Relaxed structures from a DFT study of these cases:
- the sublimation Cu2(C10H21N2O)2(s) → Cu2(C10H21N2O)2(g) (C10H21N2O has SMILES CC(C)N=C([N-]C(C)C)OC(C)C); molecular crystal, 4 formula units per primitive cell, an ordered model of a disordered crystal
- the sublimation 1/2 Cu2(C10H21N2O)2(s) → CuC10H21N2O(g) (C10H21N2O has SMILES CC(C)N=C([N-]C(C)C)OC(C)C); molecular crystal, 4 formula units per primitive cell, an ordered model of a disordered crystal
- solid Cu2(C10H21N2O)2 (C10H21N2O has SMILES CC(C)N=C([N-]C(C)C)OC(C)C); molecular crystal, 4 formula units per primitive cell, an ordered model of a disordered crystal
- gaseous Cu2(C10H21N2O)2 (C10H21N2O has SMILES CC(C)N=C([N-]C(C)C)OC(C)C); 4 formula units per primitive cell, an ordered model of a disordered crystal
- gaseous CuC10H21N2O, the monomer of Cu2(C10H21N2O)2 (C10H21N2O has SMILES CC(C)N=C([N-]C(C)C)OC(C)C); 4 formula units per primitive cell, an ordered model of a disordered crystal

They can include metastable forms, forms that only their symmetry keeps from distorting, and reference structures, such as a clean host or a free molecule. Many lattices were held, and may come from another functional.

The crystal (Cu2(C10H21N2O)2), relaxed in rev-vdW-DF2 with the lattice free:
{"group": "P2_1/c", "cell": {"a": 14.128, "b": 10.314, "c": 18.021, "beta": 110.84}, "sites": [["C", "4e", 0.0073, 0.1053, 0.3832], ["C", "4e", 0.0179, 0.6608, 0.5856], ["C", "4e", 0.0293, 0.2091, 0.4466], ["C", "4e", 0.08, 0.2249, 0.6818], ["C", "4e", 0.1529, 0.1958, 0.6383], ["C", "4e", 0.1649, 0.6278, 0.8099], ["C", "4e", 0.1796, 0.1809, 0.0318], ["C", "4e", 0.1933, 0.5403, 0.3819], ["C", "4e", 0.2257, 0.0891, 0.9246], ["C", "4e", 0.2404, 0.6142, 0.0481], ["C", "4e", 0.2508, 0.1334, 0.6939], ["C", "4e", 0.2751, 0.6023, 0.8182], ["C", "4e", 0.3133, 0.0255, 0.3615], ["C", "4e", 0.3188, 0.6994, 0.711], ["C", "4e", 0.334, 0.1249, 0.9322], ["C", "4e", 0.34, 0.6731, 0.1038], ["C", "4e", 0.4141, 0.6968, 0.0606], ["C", "4e", 0.4671, 0.683, 0.2918], ["C", "4e", 0.4852, 0.223, 0.6399], ["C", "4e", 0.4894, 0.5431, 0.3169], ["Cu", "4e", 0.2284, 0.0441, 0.1737], ["Cu", "4e", 0.2706, 0.5627, 0.5682], ["H", "4e", 0.0013, 0.1779, 0.4939], ["H", "4e", 0.0033, 0.1294, 0.8639], ["H", "4e", 0.0043, 0.0849, 0.9603], ["H", "4e", 0.0083, 0.2344, 0.1409], ["H", "4e", 0.038, 0.1342, 0.3373], ["H", "4e", 0.0418, 0.0123, 0.4088], ["H", "4e", 0.063, 0.1367, 0.7093], ["H", "4e", 0.0751, 0.5916, 0.1455], ["H", "4e", 0.1011, 0.6695, 0.6066], ["H", "4e", 0.114, 0.2032, 0.2294], ["H", "4e", 0.1148, 0.5644, 0.3755], ["H", "4e", 0.1154, 0.5502, 0.7744], ["H", "4e", 0.1168, 0.1263, 0.5901], ["H", "4e", 0.1383, 0.7208, 0.7796], ["H", "4e", 0.157, 0.6306, 0.8684], ["H", "4e", 0.1747, 0.1657, 0.8898], ["H", "4e", 0.1887, 0.5963, 0.0806], ["H", "4e", 0.199, 0.5378, 0.3224], ["H", "4e", 0.2026, 0.6821, 0.9991], ["H", "4e", 0.236, 0.0427, 0.7203], ["H", "4e", 0.2428, 0.6195, 0.4155], ["H", "4e", 0.2528, 0.5212, 0.0227], ["H", "4e", 0.2675, 0.1075, 0.3279], ["H", "4e", 0.2912, 0.201, 0.7424], ["H", "4e", 0.3013, 0.1104, 0.6612], ["H", "4e", 0.3075, 0.0251, 0.4208], ["H", "4e", 0.3219, 0.6824, 0.8527], ["H", "4e", 0.3414, 0.129, 0.8734], ["H", "4e", 0.3551, 0.2201, 0.961], ["H", "4e", 0.3742, 0.6031, 0.1521], ["H", "4e", 0.3816, 0.734, 0.5112], ["H", "4e", 0.3881, 0.0522, 0.9688], ["H", "4e", 0.3927, 0.0435, 0.368], ["H", "4e", 0.4023, 0.2356, 0.6175], ["H", "4e", 0.4281, 0.0261, 0.1614], ["H", "4e", 0.431, 0.6057, 0.0356], ["H", "4e", 0.4534, 0.0238, 0.7673], ["H", "4e", 0.4618, 0.5203, 0.3654], ["H", "4e", 0.4858, 0.7382, 0.101], ["H", "4e", 0.488, 0.7431, 0.9094], ["H", "4e", 0.4943, 0.7058, 0.2427], ["H", "4e", 0.4971, 0.6215, 0.8411], ["N", "4e", 0.1769, 0.1837, 0.1051], ["N", "4e", 0.2193, 0.0829, 0.0043], ["N", "4e", 0.2822, 0.5989, 0.7387], ["N", "4e", 0.3186, 0.7045, 0.6367], ["O", "4e", 0.1407, 0.2157, 0.4814], ["O", "4e", 0.3559, 0.6962, 0.2609]]}

A free molecule (20 C, 2 Cu, 42 H, 4 N and 2 O atoms), relaxed in rev-vdW-DF2:
70
pbc="F F F"
H -0.828 3.44 3.854
H -1.04 4.823 2.745
H -0.287 3.323 2.151
H -4.518 3.258 3.036
H -3.605 4.751 3.4
H -3.341 3.28 4.379
H 3.341 -3.28 -4.379
H 4.518 -3.258 -3.036
H 3.605 -4.751 -3.4
H 1.04 -4.823 -2.745
H 0.287 -3.323 -2.151
H 0.828 -3.44 -3.854
H -2.42 3.599 -1.032
H -3.921 3.011 -1.808
H -2.344 2.287 -2.232
H -3.298 -0.064 -1.612
H -4.858 0.702 -1.191
H -3.995 -0.304 0.01
H -1.943 -1.229 3.819
H -0.748 -1.114 5.144
H -0.282 -1.83 3.573
H 1.67 -0.118 3.468
H 1.132 0.621 5
H 1.306 1.626 3.531
H 0.282 1.83 -3.573
H 0.748 1.114 -5.144
H 1.943 1.229 -3.819
H -1.306 -1.626 -3.531
H -1.132 -0.621 -5
H -1.67 0.118 -3.468
H 3.995 0.304 -0.01
H 4.858 -0.702 1.191
H 3.298 0.064 1.612
H 2.344 -2.287 2.232
H 3.921 -3.011 1.808
H 2.42 -3.599 1.032
H -2.667 3.576 1.393
H 2.667 -3.576 -1.393
H -3.718 2.099 0.513
H -1.104 1.092 4.014
H 1.104 -1.092 -4.014
H 3.718 -2.099 -0.513
O -2.488 1.756 2.415
O 2.488 -1.756 -2.415
C -1.614 1.128 1.546
C 1.614 -1.128 -1.546
N -1.794 1.267 0.227
N -0.641 0.395 2.082
N 0.641 -0.395 -2.082
N 1.794 -1.267 -0.227
Cu -0.563 0.501 -0.961
Cu 0.563 -0.501 0.961
C -1.066 3.725 2.818
C -3.545 3.653 3.363
C 3.545 -3.653 -3.363
C 1.066 -3.725 -2.818
C -2.944 2.704 -1.404
C -3.864 0.426 -0.803
C -0.885 -1.041 4.054
C 0.997 0.638 3.907
C 0.885 1.041 -4.054
C -0.997 -0.638 -3.907
C 3.864 -0.426 0.803
C 2.944 -2.704 1.404
C -2.444 3.221 2.415
C 2.444 -3.221 -2.415
C -3.112 1.664 -0.297
C -0.458 0.338 3.541
C 0.458 -0.338 -3.541
C 3.112 -1.664 0.297

A free molecule (20 C, 2 Cu, 42 H, 4 N and 2 O atoms), relaxed in rev-vdW-DF2:
70
pbc="F F F"
H 4.504 -2.819 -3.558
H 4.083 -4.502 -3.131
H 4.914 -3.459 -1.942
H 0.791 -2.572 -2.884
H 1.522 -4.015 -3.628
H 2.039 -2.389 -4.156
H -4.292 3.597 3.087
H -5.272 2.147 2.736
H -4.649 2.424 4.387
H -1.023 1.721 3.398
H -1.781 3.333 3.585
H -2.054 2.062 4.809
H 0.264 -0.033 -3.999
H 1.231 1.218 -4.836
H 0.237 1.649 -3.414
H 3.807 1.581 -2.097
H 2.371 2.624 -2.272
H 3.325 2.172 -3.714
H 3.162 -0.796 1.845
H 3.173 -2.31 2.798
H 1.671 -1.347 2.653
H 0.442 -3.422 1.754
H 1.943 -4.38 1.889
H 1.073 -4.283 0.329
H -0.612 3.826 -1.629
H -1.309 5.223 -0.758
H -2.336 3.817 -1.167
H 0.666 3.446 1.936
H 0.465 5.001 1.076
H 1.193 3.599 0.241
H -3.56 -0.662 -0.963
H -4.361 -2.047 -0.163
H -2.616 -2.119 -0.557
H -2.659 -1.536 3.189
H -2.094 -2.636 1.91
H -3.834 -2.554 2.303
H 2.491 -3.658 -1.391
H -3.3 0.689 3.186
H 2.681 -0.221 -3.377
H 3.104 -2.777 0.353
H -1.715 3.766 1.234
H -3.916 -0.202 1.448
O 3.049 -1.661 -1.701
O -2.974 1.937 1.534
C 1.97 -1.04 -1.101
C -1.908 1.266 0.965
N 1.574 0.119 -1.619
N 1.389 -1.601 -0.033
N -0.996 2.002 0.337
N -1.844 -0.069 1.043
Cu 0.307 1.126 -0.681
Cu -0.246 -0.904 0.547
C 4.161 -3.475 -2.743
C 1.727 -2.989 -3.287
C -4.419 2.528 3.316
C -1.928 2.252 3.732
C 0.881 0.867 -3.852
C 2.948 1.812 -2.744
C 2.573 -1.686 2.116
C 1.366 -3.716 1.227
C -1.33 4.125 -0.846
C 0.42 3.906 0.966
C -3.43 -1.458 -0.215
C -2.913 -1.959 2.204
C 2.815 -3.009 -2.223
C -3.155 1.762 2.977
C 2.066 0.575 -2.929
C 2.173 -2.471 0.86
C -0.964 3.465 0.486
C -3.082 -0.861 1.154

A free molecule (10 C, 1 Cu, 21 H, 2 N and 1 O atoms), relaxed in rev-vdW-DF2:
35
pbc="F F F"
H 0.035 0.954 -3.602
H -1.294 2.122 -3.859
H -1.62 0.365 -3.906
H -3.427 0.685 -2.053
H -3.071 2.436 -2.05
H -2.973 1.497 -0.533
H -0.776 2.592 1.095
H -0.565 2.016 2.774
H -1.361 0.968 1.573
H 2.887 1.641 1.175
H 2.023 2.471 2.5
H 1.757 2.973 0.806
H 0.356 -1.974 2.884
H 1.635 -3.203 2.654
H -0.021 -3.502 2.055
H 0.958 -3.945 -0.307
H 2.602 -3.616 0.316
H 1.968 -2.691 -1.076
H -0.679 1.919 -1.427
H 0.992 0.241 1.994
H 1.871 -1.324 0.988
Cu -1.553 -2.027 -1.008
N -0.967 -0.15 -1.346
O 0.791 0.684 -0.046
C -0.084 -0.326 -0.371
N -0.089 -1.516 0.246
C -1.029 1.152 -3.409
C -2.782 1.466 -1.616
C -0.56 1.709 1.716
C 1.936 2.109 1.465
C 0.755 -2.731 2.191
C 1.7 -3.152 -0.113
C -1.312 1.148 -1.904
C 0.794 1.118 1.354
C 1.103 -2.108 0.839

A free molecule (10 C, 1 Cu, 21 H, 2 N and 1 O atoms), relaxed in rev-vdW-DF2:
35
pbc="F F F"
H -0.032 1.444 3.414
H 1.358 2.561 3.544
H 1.58 0.813 3.843
H 3.44 0.77 2.019
H 3.188 2.52 1.758
H 3.067 1.382 0.386
H 0.941 2.368 -1.426
H 0.718 1.578 -3.014
H 1.435 0.663 -1.665
H -2.77 1.626 -1.45
H -1.842 2.215 -2.858
H -1.567 2.929 -1.244
H -1.801 -3.466 -2.196
H -0.172 -3.77 -1.529
H -0.446 -2.367 -2.588
H -1.198 -3.784 0.855
H -2.812 -3.454 0.159
H -2.132 -2.366 1.405
H 0.783 2.056 1.148
H -0.951 0.02 -2.031
H -1.931 -1.342 -0.842
Cu 1.434 -1.956 1.279
N 0.95 -0.018 1.361
O -0.75 0.727 -0.067
C 0.064 -0.277 0.407
N 0.006 -1.537 -0.045
C 1.046 1.554 3.225
C 2.851 1.515 1.457
C 0.681 1.421 -1.925
C -1.789 1.995 -1.782
C -0.897 -2.983 -1.796
C -1.886 -2.986 0.529
C 1.36 1.324 1.744
C -0.71 0.964 -1.513
C -1.217 -2.14 -0.561
